Relaxed structures: Ga3Sr on amorphous SiO2

The learned potential PET-MAD made the oxide and the electrode by melting and quenching. DFT then relaxed the atoms toward forces of 0.1 eV/Å.

A periodic stack of oxide and electrode (Ga32O68Si34Sr11), relaxed in r2SCAN:
145
Lattice="10.5 0 0 0 10.5 0 0 0 25.1053" pbc="T T T"
O 0.392 5.568 0.006
Si 7.319 9.228 0.02
O 6.776 7.717 0.314
O 2.06 7.545 0.467
O 5.211 5.548 0.667
Si 3.22 8.594 0.89
Si 4.941 3.995 1.038
O 6.418 3.336 1.181
O 9.085 4.059 1.201
Si 5.774 6.917 1.326
Si 0.033 4.794 1.386
O 7.931 9.837 1.369
O 1.261 3.766 1.637
O 4.49 7.865 1.574
Si 7.84 3.351 1.978
O 2.685 9.66 1.956
O 8.247 1.825 2.229
O 3.932 3.84 2.296
Si 8.239 0.273 2.647
O 2.442 1.654 2.599
O 10.406 5.855 2.596
Si 2.432 3.267 2.65
O 6.563 6.553 2.696
Si 2.632 0.172 3.212
O 9.693 10.365 3.158
O 7.561 4.146 3.366
O 7.162 0.048 3.844
Si 7.178 5.646 3.902
O 3.973 0.153 4.127
O 2.066 3.794 4.107
Si 10.16 6.464 4.083
O 10.483 8.034 4.067
O 1.487 10.199 4.232
Si 10.491 9.619 4.352
O 8.577 6.267 4.457
O 6.106 5.39 5.094
O 0.661 5.746 5.127
Si 2.01 4.849 5.336
O 3.368 5.728 5.329
Si 7.009 0.454 5.405
Si 4.152 0.688 5.65
O 5.657 1.395 5.621
O 9.853 9.939 5.793
O 8.199 1.427 5.928
O 5.061 7.632 5.913
O 3.037 1.742 6.064
Si 4.819 5.993 6.14
O 0.322 1.851 6.245
O 6.798 9.633 6.331
O 1.843 3.961 6.678
O 4.245 9.996 6.749
Si 9.621 0.797 6.777
Sr 6.759 3.506 6.827
Si 1.746 2.338 6.904
Si 5.433 8.851 6.906
O 1.815 1.912 8.43
O 5.708 8.431 8.413
Sr 8.05 9.128 9.1
Ga 7.972 5.094 9.442
Sr 4.871 6.326 9.511
Sr 10.175 2.514 9.577
Ga 0.841 8.481 9.757
Sr 3.151 0.525 9.883
Ga 6.368 2.784 10.005
Ga 10.404 6 9.967
Ga 1.938 4.574 10.881
Ga 7.691 1.063 11.468
Ga 7.834 6.581 11.533
Ga 2.487 7.849 11.631
Ga 10.37 10.404 11.636
Ga 4.346 3.25 11.7
Ga 7.762 3.942 12.082
Ga 1.301 2.182 12.222
Ga 10.244 7.714 12.267
Ga 7.548 9.11 12.277
Ga 3.458 5.595 12.717
Ga 5.586 7.087 12.685
Ga 0.342 5.064 12.903
Ga 4.043 9.328 12.941
Ga 3.537 1.261 13.227
Ga 7.114 1.28 13.916
Ga 9.53 2.819 13.851
Ga 5.673 4.111 13.859
Ga 0.522 0.467 14.054
Ga 1.63 7.506 14.189
Sr 8.439 6.031 14.792
Ga 8.065 9.358 14.783
Ga 5.564 8.456 14.905
Sr 2.177 3.668 15.151
Ga 4.944 1.831 15.267
Ga 3.975 6.457 15.29
Ga 10.471 8.887 15.61
Ga 7.316 3.092 15.929
Ga 5.135 4.416 16.443
Sr 2.991 9.848 16.384
Ga 6.332 10.423 16.476
Sr 9.4 0.985 16.981
O 8.527 6.45 17.152
Sr 6.324 7.216 17.756
Si 0.619 8.83 18.16
O 2.893 0.833 18.391
Sr 5.093 2.028 18.535
Si 9.38 6.304 18.47
O 10.277 4.932 18.572
O 0.818 2.509 18.68
O 10.438 7.45 18.805
O 9.965 9.948 19.019
Si 1.944 1.516 19.435
Si 0.034 3.681 19.516
O 8.214 6.327 19.672
O 9.082 3.12 19.912
O 2.947 2.582 20.253
O 1.053 0.737 20.593
O 6.646 2.599 20.551
Si 10.151 10.378 20.565
O 6.259 7.587 20.829
Si 8.245 2.242 20.95
O 0.851 3.967 20.902
O 8.82 0.768 20.963
Si 7.528 6.561 21.1
O 3.494 7.701 21.115
O 3.22 5.071 21.219
Si 2.395 3.685 21.32
O 6.862 5.176 21.594
O 10.1 9.258 21.739
Si 4.984 7.929 21.792
Si 6.617 3.628 21.897
Si 3.251 6.405 22.131
O 8.534 7.181 22.188
O 8.029 2.953 22.422
O 5.173 9.384 22.428
O 5.273 3.417 22.7
O 2.644 3.097 22.807
O 4.709 6.701 22.872
Si 9.37 8.387 22.902
O 2.038 6.367 23.173
O 4.244 1.099 23.416
Si 4.058 2.687 23.49
Si 4.778 10.141 23.815
O 0.017 7.821 23.869
O 8.347 9.201 23.865
Si 1.138 6.831 24.453
O 3.637 9.331 24.606
O 6.106 10.227 24.716
O 4.119 3.232 24.982

A periodic stack of oxide and electrode (Ga32O68Si34Sr11), relaxed in r2SCAN:
145
Lattice="10.5 0 0 0 10.5 0 0 0 26.813" pbc="T T T"
O 4.995 1.64 0.272
Si 9.431 7.626 0.85
O 7.966 8.327 0.983
Si 6.443 8.854 1.137
O 2.928 0.47 1.18
O 10.466 8.637 1.542
O 9.702 6.213 1.622
Si 5.506 1.34 1.778
O 6.226 10.377 1.79
O 5.731 7.73 2.055
O 0.816 0.418 2.322
O 6.217 2.668 2.468
O 1.775 5.892 2.555
Si 2.375 0.862 2.714
Si 10.435 9.677 2.742
Si 0.172 5.704 2.842
O 4.197 1.655 2.868
O 3.974 4.33 2.892
O 10.438 4.125 3.085
O 8.904 10.09 3.175
Si 4.897 3.114 3.396
O 1.796 2.248 3.474
Si 2.993 5.479 3.563
Si 5.488 7.275 3.561
O 3.977 6.762 3.754
O 2.937 10.241 3.809
O 9.474 1.971 4.016
Si 0.356 2.856 4.004
O 0.567 9.078 4.103
O 6.528 6.152 4.169
O 10.265 6.537 4.171
Si 8.732 0.604 4.429
O 5.804 8.576 4.489
O 7.166 0.774 4.824
O 5.193 3.309 4.958
O 2.364 4.999 4.954
Si 3.235 10.167 5.395
O 0.54 3.206 5.582
Si 0.396 9.531 5.636
O 9.589 0.036 5.738
O 4.447 0.759 5.67
Si 7.03 6.123 5.72
Si 10.085 6.71 5.772
Si 6.054 0.732 6.035
O 8.472 6.744 5.997
Si 5.453 8.54 6.075
O 3.845 8.798 6.092
O 1.76 10.302 6.122
Si 1.548 4.393 6.332
O 7.024 4.607 6.292
O 0.133 8.131 6.397
Si 5.747 3.558 6.497
O 0.299 5.529 6.566
O 5.971 7.078 6.616
O 6.234 9.784 6.778
O 6.407 2.075 6.886
O 4.828 4.158 7.611
Sr 9.234 2.518 7.724
Sr 6.077 5.902 9.14
Sr 2.944 3.817 9.155
Sr 1.315 8.512 10.243
Ga 10.403 4.027 10.3
Ga 8.88 0.544 10.388
Ga 7.745 3.671 10.426
Ga 0.841 1.557 10.46
Ga 8.823 6.123 10.825
Ga 8.281 8.62 11.131
Ga 3.807 6.337 11.241
Ga 3.309 1.623 11.658
Ga 1.398 5.62 11.705
Ga 4.746 3.841 11.761
Ga 9.184 2.524 12.139
Ga 5.592 7.981 12.071
Sr 6.479 0.834 12.557
Ga 1.319 3.287 12.638
Ga 3.519 9.739 12.586
Ga 10.22 7.41 12.683
Sr 0.263 10.481 13.259
Sr 7.594 5.144 13.455
Ga 2.76 1.833 14.313
Sr 2.668 7.109 14.268
Ga 8.276 8.408 14.261
Ga 5.075 3.245 14.385
Ga 9.325 2.542 14.738
Ga 5.923 7.557 14.748
Ga 0.86 4.304 15.016
Ga 4.827 9.707 15.37
Ga 9.816 6.71 15.547
Ga 2.37 10.102 15.585
Ga 8.83 0.143 15.665
Ga 6.419 1.151 15.934
Ga 5.199 5.497 16.034
Ga 3.163 4.027 16.103
Ga 6.931 3.705 16.319
Ga 0.174 8.948 16.623
Ga 4.031 1.609 16.742
Ga 9.343 4.41 16.705
Sr 0.644 1.725 17.431
Sr 7.125 8.689 17.511
Sr 1.542 6.042 17.967
Si 0.395 9.056 19.249
O 7.883 10.046 19.294
O 0.596 0.186 19.725
O 1.843 8.373 19.843
O 7.15 7.673 20.038
O 9.749 8.491 20.336
O 2.875 6.1 20.434
Si 8.175 9.005 20.413
O 4.505 8.089 20.53
O 5.442 5.621 20.637
Si 2.93 7.717 20.816
Si 5.855 7.192 20.877
O 1.241 2.302 21.02
Si 0.722 0.772 21.226
O 3.461 3.699 21.213
Si 4.003 5.213 21.267
Si 2.097 3.274 21.995
O 7.796 9.345 21.976
O 9.93 0.645 22.256
O 1.653 10.404 22.294
O 1.222 4.591 22.426
O 2.632 7.817 22.415
O 6.187 7.378 22.453
O 4.048 5.708 22.821
Si 7.04 8.56 23.16
O 2.48 2.5 23.36
Si 0.404 10.416 23.401
Si 3.254 6.893 23.614
Si 0.902 5.16 23.936
O 10.142 6.193 23.898
O 0.001 8.961 23.984
O 6.005 9.48 24.021
O 8.117 7.892 24.167
O 2.119 6.106 24.461
Si 9.669 7.64 24.513
O 0.67 1.012 24.587
Si 1.596 2.359 24.718
O 4.086 7.803 24.655
O 0.784 3.79 24.852
Si 4.904 9.113 25.163
O 3.868 10.325 25.508
O 2.607 2.124 25.953
O 9.817 7.497 26.11
O 5.716 8.803 26.522
Si 3.562 0.994 26.604
